Relaxed structures: amorphous Ti74Bi26 oxide

A learned potential made each cell by melting and quenching, and DFT then relaxed it at 0 K.

A cell of the glass, with its volume free (Bi10O67Ti26), relaxed in r2SCAN+rVV10:
103
Lattice="11.0608 0 0 0 11.0608 0 0 0 11.0608" pbc="T T T"
Bi 9.386 2.833 0.006
O 10.643 9.367 0.012
Ti 1.502 8.943 0.135
Bi 6.502 7.061 0.164
O 7.871 9.314 0.474
Ti 4.813 4.211 0.568
O 3.09 4.766 0.579
O 9.222 7.118 0.777
O 2.739 0.822 0.909
O 4.4 7.076 0.875
O 3.155 9.326 0.925
O 10.798 0.688 1.009
O 6.036 0.772 0.952
O 6.419 5.175 1.143
Ti 4.324 10.919 1.169
O 7.717 2.778 1.642
O 0.83 2.997 1.715
Bi 1.301 5.09 1.767
O 5.404 9.398 1.922
Ti 1.32 1.338 1.964
O 0.861 9.023 2.015
Ti 10.542 10.209 2.001
O 5.217 3.295 2.173
Ti 7.284 9.503 2.227
Ti 3.961 8.137 2.282
O 7.228 7.474 2.405
Ti 6.186 1.729 2.557
Ti 7.206 4.326 2.6
O 8.875 5.101 2.618
Ti 9.129 6.965 2.554
O 2.494 7.062 2.748
O 9.196 9.193 2.849
O 4.632 0.666 2.94
O 7.441 0.212 3.033
O 0.329 0.231 3.299
O 2.403 1.741 3.593
O 10.834 7.146 3.604
O 2.914 9.48 3.595
O 2.871 4.601 3.699
Bi 9.708 2.432 3.862
O 4.798 7.278 3.877
Ti 1.334 8.125 3.855
O 7.105 2.787 3.952
O 0.303 4.172 3.998
O 6.894 9.153 4.213
Ti 3.365 0.017 4.33
O 6.648 5.29 4.261
Ti 6.647 7.297 4.529
Ti 1.79 3.253 4.558
Ti 3.457 6.096 4.592
O 8.569 7.029 4.56
O 9.352 0.473 4.918
Ti 7.672 10.813 4.88
O 0.243 9.296 4.994
O 0.344 2.04 5.263
O 2.109 7.155 5.257
Ti 9.675 8.388 5.296
Ti 0.306 0.12 5.458
O 4.697 10.523 5.461
O 9.056 3.443 5.641
O 2.093 0.102 5.654
O 6.841 0.913 5.948
Bi 6.929 3.864 5.875
Bi 10.238 5.358 5.873
O 4.3 5.502 6.088
O 4.367 2.267 6.178
O 8.463 9.526 6.192
O 2.029 3.844 6.312
O 6.498 7.536 6.337
O 9.994 7.506 6.741
Ti 5.123 0.804 6.781
O 8.261 5.379 7.042
O 10.883 0.307 7.238
Bi 4.358 8.696 7.17
Bi 3.726 4.035 7.575
Ti 7.597 8.522 7.647
Bi 0.563 2.374 7.752
O 3.758 10.734 7.821
O 6.191 9.543 7.941
O 10.721 4.966 8.088
Bi 8.773 0.603 8.233
O 5.94 1.346 8.349
Ti 8.927 5.713 8.718
O 2.395 1.899 8.819
O 2.449 5.555 8.838
O 8.811 9.593 8.87
O 7.776 7.266 9.071
O 4.103 7.891 9.168
O 10.215 1.851 9.288
Ti 2.987 0.256 9.36
Ti 0.654 5.852 9.491
O 10.262 7.056 9.482
O 8.452 4.465 9.845
O 1.788 10.046 9.762
O 5.074 5.484 10.044
Ti 3.55 6.494 10.107
Ti 6.038 1.382 10.165
O 7.891 1.413 10.187
O 4.589 0.022 10.309
Ti 9.266 8.486 10.397
O 5.085 2.87 10.456
O 1.694 7.185 10.723
O 0.287 4.739 10.766

A cell of the glass, with its volume free (Bi10O67Ti26), relaxed in r2SCAN+rVV10:
103
Lattice="10.9079 0 0 0 10.9079 0 0 0 10.9079" pbc="T T T"
O 2.656 2.032 0.03
O 0.412 9.384 0.226
O 1.415 7.077 0.475
O 5.758 7.887 0.511
O 8.674 3.439 0.746
Bi 0.309 0.655 0.775
O 1.314 3.973 0.931
O 3.813 5.9 1.025
Ti 10.389 4.21 1.087
O 3.287 8.719 1.092
O 6.577 1.561 1.227
Ti 10.558 7.865 1.215
Bi 6.79 3.755 1.616
O 9.988 5.973 1.637
O 6.766 10.018 1.659
Bi 3.203 3.836 1.846
Ti 5.095 8.85 1.923
O 9.436 9.157 1.995
Ti 2.523 7.182 2.089
O 1.708 10.666 2.194
O 4.518 10.647 2.368
O 10.33 1.002 2.697
O 0.917 7.847 2.737
Ti 6.083 0.756 2.941
O 10.342 3.81 2.915
O 2.29 5.492 3.02
Ti 2.985 0.343 3.244
O 4.01 7.735 3.235
Ti 8.004 9.243 3.173
O 6.412 8.187 3.272
O 2.421 2.146 3.445
O 7.768 4.822 3.361
O 6.358 2.519 3.522
Ti 9.368 5.586 3.49
O 8.896 7.379 3.757
Ti 10.435 2.207 4.039
O 7.189 10.812 3.987
O 4.145 4.039 4.055
Bi 0.322 9.721 4.085
O 4.47 0.957 4.546
O 2.478 10.132 4.619
O 8.818 2.076 4.764
Ti 3.056 5.475 4.761
Ti 5.357 7.782 4.817
O 9.04 9.719 4.796
Ti 3.589 2.527 5.041
O 9.882 5.308 5.24
Bi 7.127 3.396 5.309
O 10.845 0.718 5.379
O 0.401 3.174 5.507
O 1.498 6.345 5.466
O 4.393 6.347 5.601
O 4.922 9.331 5.568
O 6.78 7.516 5.935
O 2.624 4.118 6.033
Bi 9.091 7.623 5.971
Ti 8.876 0.423 6.109
O 0.256 8.646 6.102
O 2.499 1.343 6.234
Ti 3.552 10.431 6.176
O 5.058 2.845 6.292
Ti 0.593 4.916 6.374
O 7.335 1.501 6.609
Ti 0.791 1.907 6.918
Ti 1.487 7.741 7.117
O 2.752 9.073 7.059
O 8.321 9.897 7.22
O 10.595 6.293 7.438
O 4.724 0.211 7.588
O 9.979 1.159 7.595
Bi 4.208 4.561 7.721
Ti 5.768 1.663 7.768
O 2.215 6.046 7.766
O 0.565 3.655 7.877
O 6.635 4.111 7.907
Bi 6.376 8.629 7.907
O 8.091 7.126 8.321
O 1.753 1.759 8.655
O 5.508 6.619 8.67
O 4.436 2.513 8.818
Ti 7.049 5.487 8.935
O 1.024 7.938 8.945
Ti 9.836 6.317 9.151
O 6.854 1.38 9.288
Bi 8.869 2.4 9.294
Bi 9.401 9.647 9.311
O 8.77 4.909 9.423
Ti 1.957 6.192 9.614
Ti 3.441 1.078 9.652
Ti 1.407 3.288 9.728
O 2.884 4.551 9.668
O 2.475 10.379 9.678
O 3.393 7.453 9.77
O 7.322 9.539 9.797
O 0.328 5.277 9.919
O 4.915 0.116 10.454
O 9.072 0.53 10.537
O 10.712 2.769 10.48
O 9.59 7.594 10.49
Ti 2.16 8.84 10.455
O 6.202 5.166 10.57
Ti 4.898 6.573 10.614
Ti 6.651 0.156 10.791

A cell of the glass, with its volume free (Bi10O67Ti26), relaxed in r2SCAN+rVV10:
103
Lattice="10.9344 0 0 0 10.9344 0 0 0 10.9344" pbc="T T T"
O 10.091 5.29 0.293
O 6.577 7.847 0.331
Ti 6.212 9.676 0.298
Ti 8.432 0.864 0.402
O 8.887 2.699 0.378
Bi 6.057 3.46 0.429
O 2.3 4.062 0.38
O 4.642 5.247 0.567
Ti 2.832 5.809 0.681
O 3.905 7.669 0.814
O 1.355 1.7 0.856
O 8.059 9.908 1.129
O 7.116 5.465 1.262
Ti 5.656 6.588 1.355
O 6.943 1.505 1.52
Bi 0.124 7.73 1.539
O 1.378 9.769 1.484
Ti 0.367 0.35 1.685
O 5.557 10.15 1.947
Bi 9.13 4.564 2.082
O 9.453 0.773 2.217
O 3.559 0.664 2.324
O 4.872 2.883 2.325
O 2.11 6.12 2.361
O 9.237 6.722 2.487
Ti 5.438 1.139 2.559
Bi 3.458 9.426 2.611
Bi 2.606 2.626 2.812
Ti 8.495 9.907 2.875
O 10.192 9.333 2.986
O 5.195 6.877 3.104
O 0.215 4.476 3.187
O 0.926 1.135 3.4
O 7.549 8.449 3.695
O 7.7 3.299 4.027
Ti 1.228 5.724 3.971
O 0.259 7.329 4.072
O 7.966 0.126 4.285
Ti 9.013 7.004 4.309
O 5.634 0.943 4.355
Bi 9.365 1.806 4.375
Ti 6.061 7.569 4.547
O 1.95 9.74 4.479
O 7.365 6.058 4.575
O 5.04 9.207 4.596
O 3.139 1.732 4.769
O 2.806 6.809 4.951
O 4.861 3.973 5.059
Ti 0.158 9.006 5.138
Ti 1.589 0.688 5.174
Ti 6.771 4.212 5.201
O 2.065 4.408 5.17
O 9.796 5.659 5.344
Ti 6.441 10.416 5.473
O 9.321 8.417 5.581
O 10.706 10.902 5.6
Ti 3.717 5.378 5.71
Ti 4.747 1.993 5.858
O 5.219 6.553 6.102
Bi 3.054 8.683 6.205
O 6.705 8.491 6.286
O 1.156 2.144 6.418
O 6.476 2.629 6.392
O 9.111 2.14 6.545
O 0.938 8.384 6.569
O 5.325 0.197 6.651
O 7.793 4.608 6.713
O 2.442 10.835 6.707
O 7.96 10.594 6.807
Ti 1.723 3.871 7.074
Ti 9.483 5.379 7.111
Ti 8.353 8.793 7.266
O 3.784 2.147 7.352
O 3.176 5.018 7.36
Ti 9.536 0.613 7.534
O 0.253 4.738 7.558
O 9.095 6.976 7.828
Ti 7.74 2.969 7.872
Ti 5.803 7.29 7.867
Ti 1.944 1.124 7.986
O 9.666 9.64 8.296
O 0.275 0.54 8.472
O 4.139 7.848 8.473
O 7.151 8.431 8.713
O 1.831 2.97 8.819
O 8.849 4.326 8.791
O 8.765 1.547 8.881
O 6.342 5.983 8.863
Bi 5.104 0.871 9.011
O 6.412 2.76 9.046
O 2.773 0.729 9.532
O 1.711 9.235 9.571
Ti 10.886 9.747 9.697
Bi 10.393 3.54 10.021
Bi 8.192 6.787 9.987
Ti 3.234 8.324 10.022
O 6.961 0.164 10.253
O 2.104 6.76 10.304
O 4.598 9.739 10.318
Ti 2.543 2.409 10.483
O 4.355 2.27 10.646
O 10.081 8.334 10.583
O 10.274 0.111 10.928
